Relaxed structures from a DFT study of an NbOI2-type monolayer of NbOBr2; at -2% strain along the metal-oxygen chain axis with the other axis held

They can include metastable forms, forms that only their symmetry keeps from distorting, and reference structures, such as a clean host or a free molecule. Many lattices were held, and may come from another functional.

A free-standing sheet (4 Br, 2 Nb and 2 O atoms), relaxed in r2SCAN+rVV10:
8
Lattice="3.7918 0 0 0 6.9988 0 0 0 19" pbc="T T F"
Br 0.049 0.002 7.426
Br 0.049 3.485 7.741
Nb 0.047 1.497 9.524
O 1.944 5.417 9.48
Nb 0.047 5.499 9.542
O 1.944 1.585 9.585
Br 0.049 3.513 11.325
Br 0.049 6.996 11.64

A free-standing sheet (4 Br, 2 Nb and 2 O atoms), relaxed in r2SCAN+rVV10:
8
Lattice="3.7918 0 0 0 6.9988 0 0 0 19" pbc="T T F"
Br 0.048 0 7.393
Br 0.048 3.499 7.708
Nb 0.048 1.498 9.5
O 1.944 1.587 9.5
O 1.944 5.412 9.5
Nb 0.049 5.501 9.5
Br 0.048 3.499 11.292
Br 0.048 0 11.607

A free-standing sheet (4 Br, 2 Nb and 2 O atoms), relaxed in r2SCAN:
8
Lattice="3.8076 0 0 0 7.0329 0 0 0 19" pbc="T T F"
Br 0.048 0 7.395
Br 0.048 3.516 7.715
Nb 0.049 1.504 9.5
O 1.952 1.578 9.5
Nb 0.048 5.529 9.5
O 1.952 5.455 9.5
Br 0.048 3.516 11.285
Br 0.048 0 11.605

A free-standing sheet (4 Br, 2 Nb and 2 O atoms), relaxed in PBEsol:
8
Lattice="3.7863 0 0 0 6.9656 0 0 0 19" pbc="T T F"
Br 0.048 0.007 7.445
Br 0.048 3.459 7.755
O 1.941 5.382 9.437
Nb 0.048 1.497 9.52
Nb 0.048 5.467 9.546
O 1.941 1.586 9.628
Br 0.048 3.507 11.311
Br 0.048 6.958 11.621

A free-standing sheet (4 Br, 2 Nb and 2 O atoms), relaxed in PBEsol:
8
Lattice="3.7863 0 0 0 6.9656 0 0 0 19" pbc="T T F"
Br 0.048 0 7.414
Br 0.048 3.483 7.721
Nb 0.048 1.497 9.5
O 1.941 1.599 9.5
O 1.941 5.366 9.5
Nb 0.048 5.468 9.5
Br 0.048 3.483 11.279
Br 0.048 0 11.586

A free-standing sheet (4 Br, 2 Nb and 2 O atoms), relaxed in LDA:
8
Lattice="3.7376 0 0 0 6.9028 0 0 0 19" pbc="T T F"
Br 0.047 0.008 7.456
Br 0.047 3.413 7.757
O 1.916 5.306 9.377
Nb 0.048 1.485 9.512
Nb 0.048 5.414 9.554
O 1.916 1.603 9.687
Br 0.047 3.489 11.31
Br 0.048 6.894 11.61

A free-standing sheet (4 Br, 2 Nb and 2 O atoms), relaxed in LDA:
8
Lattice="3.7376 0 0 0 6.9028 0 0 0 19" pbc="T T F"
Br 0.048 0 7.426
Br 0.048 3.451 7.718
Nb 0.048 1.486 9.5
O 1.916 1.648 9.5
O 1.916 5.255 9.5
Nb 0.047 5.417 9.5
Br 0.048 3.451 11.282
Br 0.048 0 11.574
